Relaxed structures: In0.5Ga0.5As/Al0.625Ga0.375As0.4375Sb0.5625 on InP(110)

Each layer is strained to the substrate's lattice, and an alloy is one quasirandom cell.

A superlattice of the two layers (Al20As46Ga28In16Sb18), relaxed in r2SCAN:
128
Lattice="8.3226 0 0 0 11.77 0 0 0 33.4332" pbc="T T T"
As 2.178 10.24 0.919
As 2.08 4.336 1.033
As 6.235 4.281 0.964
In 8.293 5.872 1.029
In 4.184 5.881 1.099
As 6.135 10.173 1.07
Ga 4.177 11.652 1.088
In 8.299 11.656 1.11
As 8.219 7.417 3.129
In 2.113 8.819 3.14
As 4.154 1.192 3.175
In 2.122 2.835 3.168
In 6.2 2.819 3.153
Ga 6.206 8.809 3.158
As 0.004 1.318 3.292
As 4.263 7.314 3.282
As 2.192 4.488 5.198
In 8.286 5.886 5.25
As 6.241 10.237 5.212
As 6.135 4.358 5.3
Ga 4.204 5.89 5.277
As 2.076 10.344 5.298
Ga 4.192 11.65 5.265
Ga 8.284 11.67 5.276
As 8.217 1.415 7.201
In 2.113 2.839 7.23
Ga 6.202 2.828 7.231
As 4.167 7.414 7.206
Ga 2.116 8.836 7.238
As 4.263 1.305 7.292
As 0.005 7.52 7.295
Ga 6.217 8.823 7.258
As 6.242 4.237 9.236
As 2.186 10.244 9.244
As 2.075 4.357 9.346
In 4.198 5.867 9.338
In 8.281 5.88 9.341
Ga 4.201 11.642 9.328
As 6.147 10.141 9.364
In 8.295 11.668 9.352
As 4.163 1.184 11.432
In 6.207 2.82 11.444
In 2.128 2.837 11.458
As 4.271 7.304 11.542
As 8.218 7.413 11.463
In 2.117 8.817 11.452
Ga 6.21 8.808 11.466
As 0.01 1.305 11.572
As 2.195 4.501 13.477
As 6.244 10.233 13.508
Ga 4.196 11.649 13.539
As 6.142 4.371 13.567
Ga 4.214 5.908 13.562
In 8.287 5.89 13.593
As 2.079 10.332 13.603
Ga 8.287 11.654 13.566
As 4.274 1.351 15.532
As 8.208 1.386 15.509
In 2.089 2.835 15.483
Ga 6.23 2.851 15.482
As 4.178 7.437 15.511
Ga 2.09 8.823 15.542
Ga 6.241 8.877 15.587
As 8.312 7.493 15.678
Al 4.172 6.004 17.496
Al 4.293 0.053 17.638
Al 8.199 0.087 17.602
Sb 6.256 4.412 17.618
As 6.26 10.34 17.636
Sb 2.052 4.487 17.701
Ga 8.295 6.079 17.69
Sb 2.072 10.375 17.663
As 4.203 1.462 19.685
As 8.284 1.46 19.676
Al 2.079 2.779 19.713
Sb 4.192 7.461 19.677
As 8.27 7.463 19.741
Al 6.334 8.988 19.721
Al 6.246 2.899 19.806
Ga 1.98 8.861 19.817
As 6.265 4.442 21.738
Ga 4.267 5.867 21.731
Ga 8.225 5.952 21.694
As 2.064 10.379 21.744
Al 4.166 11.734 21.657
Ga 0 11.76 21.675
Sb 2.065 4.436 21.764
As 6.258 10.389 21.754
Al 6.255 3.094 23.783
Sb 4.198 7.465 23.823
Ga 2.076 8.991 23.783
Sb 4.197 1.455 23.869
Sb 8.285 1.455 23.855
Al 2.066 2.981 23.933
Sb 8.289 7.461 23.866
Al 6.249 9.115 23.896
Al 4.159 5.982 26
Al 4.279 0.051 26.136
Al 8.208 0.069 26.107
Sb 2.052 4.441 26.106
Sb 6.264 4.435 26.068
Ga 8.316 6.058 26.105
Sb 2.069 10.358 26.059
As 6.257 10.363 26.069
As 8.285 1.466 28.135
Sb 4.187 7.463 28.145
As 8.276 7.453 28.131
Al 6.337 8.977 28.137
As 4.2 1.469 28.157
Al 2.077 2.769 28.156
Al 6.246 2.894 28.247
Ga 1.977 8.854 28.23
Ga 0.002 0.002 30.121
Ga 8.23 5.932 30.073
Al 4.162 11.731 30.11
Sb 2.064 4.41 30.219
As 6.263 4.418 30.204
Ga 4.26 5.833 30.165
As 2.062 10.385 30.164
As 6.26 10.393 30.173
Sb 4.183 7.439 32.229
Sb 8.301 7.484 32.195
Ga 2.097 9.001 32.215
Sb 4.182 1.415 32.348
Sb 8.301 1.493 32.277
Al 6.226 3.073 32.28
Al 6.223 9.064 32.284
Al 2.094 3.002 32.443
